Relaxed structures: Pm-3m HfRu(110) on I4mm BaSrTi2O6(100) [perovskite (110)]

3 cells of HfRu(110) on 1 of BaSrTi2O6(100), with [1-11] along [010]; the film is strained by +0.5% and +0.0% in the plane and −0.1% along its normal. The learned potential PET-MAD placed the film on the substrate, for up to three pairs of terminations. DFT then relaxed up to 6 Å on each side of the interface, with the rest of the substrate held and the rest of the film rigid, and the same atoms of each slab alone.

The interface (7 Ba, 18 Hf, 42 O, 18 Ru, 7 Sr and 14 Ti atoms), relaxed in r2SCAN+rVV10:
106
Lattice="5.5771 0 0 0 7.928 0 0 0 46.08" pbc="T T F"
O 1.207 2.054 6.9
O 4.337 5.779 6.899
Ba 5.574 7.88 7.822
O 2.77 7.865 7.944
Ti 2.512 1.963 8.06
O 2.804 3.895 8.059
Sr 5.548 3.917 8.071
Ti 3.041 5.895 8.068
O 4.341 1.905 9.274
O 1.213 5.858 9.254
O 1.497 1.866 9.549
O 4.062 5.955 9.555
Ti 5.515 1.982 10.784
Ba 2.774 3.931 10.825
O 5.566 3.871 10.781
Ti 0.052 5.98 10.782
O 0.016 7.843 10.792
Sr 2.796 7.917 10.817
O 1.398 1.908 12.187
O 4.179 1.908 12.187
O 1.391 5.872 12.194
O 4.186 5.872 12.194
Ti 2.788 1.984 13.585
O 2.788 3.88 13.585
Sr 0 3.954 13.585
Ti 2.788 5.948 13.585
O 2.788 7.844 13.585
Ba 0 7.895 13.585
O 1.398 1.908 14.983
O 4.179 1.908 14.983
O 1.391 5.872 14.976
O 4.186 5.872 14.976
Ti 0 1.984 16.374
O 0 3.88 16.374
Ba 2.788 3.931 16.374
Ti 0 5.948 16.374
O 0 7.844 16.374
Sr 2.788 7.918 16.374
O 1.398 1.908 17.764
O 4.179 1.908 17.764
O 1.391 5.872 17.771
O 4.186 5.872 17.771
Ti 2.788 1.984 19.162
O 2.788 3.88 19.162
Sr 0 3.954 19.162
Ti 2.788 5.948 19.162
O 2.788 7.844 19.162
Ba 0 7.895 19.162
O 1.325 5.854 20.505
O 1.424 1.897 20.632
O 4.2 1.925 20.601
O 4.115 5.895 20.609
Ti 0.019 1.915 21.886
Ba 2.814 3.973 21.935
Sr 2.834 7.807 21.926
O 0.008 3.859 22.011
Ti 0.07 5.953 22.005
O 5.544 7.877 21.957
O 1.484 6.004 23.178
O 1.363 1.838 23.512
O 4.189 1.796 23.462
O 4.283 5.912 23.555
Sr 0.045 3.914 24.512
Ti 2.833 1.969 24.647
O 2.878 3.846 24.641
Ba 0.07 7.803 24.836
Ti 2.889 5.754 25.027
O 2.829 7.845 25.227
O 1.165 5.637 25.676
O 3.376 2.053 26.5
Hf 2.961 0.113 27.384
Hf 1.042 5.431 27.643
Hf 4.754 2.849 27.814
Ru 3.837 5.475 27.77
Ru 1.861 2.842 27.861
Ru 0.194 0.17 27.954
Hf 1.109 1.474 29.975
Ru 3.849 1.507 30.037
Hf 2.898 4.157 29.985
Ru 2.018 6.775 30.033
Hf 4.763 6.791 29.952
Ru 0.118 4.139 30.052
Ru 0.137 0.17 32.296
Hf 2.929 0.167 32.267
Ru 1.996 2.818 32.298
Hf 4.788 2.813 32.262
Hf 1.059 5.468 32.26
Ru 3.854 5.46 32.295
Hf 1.068 1.495 34.538
Ru 3.856 1.495 34.538
Ru 0.138 4.138 34.538
Hf 2.927 4.138 34.538
Ru 1.997 6.78 34.538
Hf 4.786 6.78 34.538
Ru 0.14 0.172 36.82
Ru 1.999 2.814 36.82
Ru 3.858 5.457 36.82
Hf 2.931 0.175 36.866
Hf 4.79 2.818 36.866
Hf 1.072 5.46 36.866
Ru 3.864 1.491 38.932
Ru 0.146 4.134 38.932
Ru 2.005 6.777 38.932
Hf 1.072 1.499 39.153
Hf 2.931 4.142 39.153
Hf 4.79 6.784 39.153

The strained slab of Pm-3m HfRu(110) alone (18 Hf and 18 Ru atoms), relaxed in r2SCAN+rVV10:
36
Lattice="5.5771 0 0 0 7.928 0 0 0 25.6" pbc="T T F"
Hf 2.965 0.132 7.107
Hf 4.823 2.775 7.108
Hf 1.106 5.418 7.108
Ru 0.192 0.125 7.289
Ru 2.051 2.768 7.289
Ru 3.909 5.411 7.289
Hf 1.109 1.454 9.372
Ru 3.897 1.454 9.416
Ru 0.179 4.096 9.416
Hf 2.968 4.097 9.372
Ru 2.038 6.739 9.416
Hf 4.827 6.74 9.372
Ru 0.179 0.133 11.688
Hf 2.967 0.133 11.669
Ru 2.038 2.776 11.688
Hf 4.826 2.776 11.669
Hf 1.108 5.419 11.669
Ru 3.897 5.419 11.688
Hf 1.109 1.454 13.935
Ru 3.898 1.454 13.935
Ru 0.179 4.096 13.935
Hf 2.968 4.096 13.935
Ru 2.038 6.739 13.935
Hf 4.827 6.739 13.935
Ru 0.181 0.13 16.217
Ru 2.04 2.773 16.217
Ru 3.899 5.416 16.217
Hf 2.972 0.134 16.263
Hf 4.831 2.777 16.263
Hf 1.113 5.419 16.263
Ru 3.905 1.45 18.328
Ru 0.187 4.093 18.328
Ru 2.046 6.735 18.328
Hf 1.113 1.458 18.549
Hf 2.972 4.1 18.549
Hf 4.831 6.743 18.549
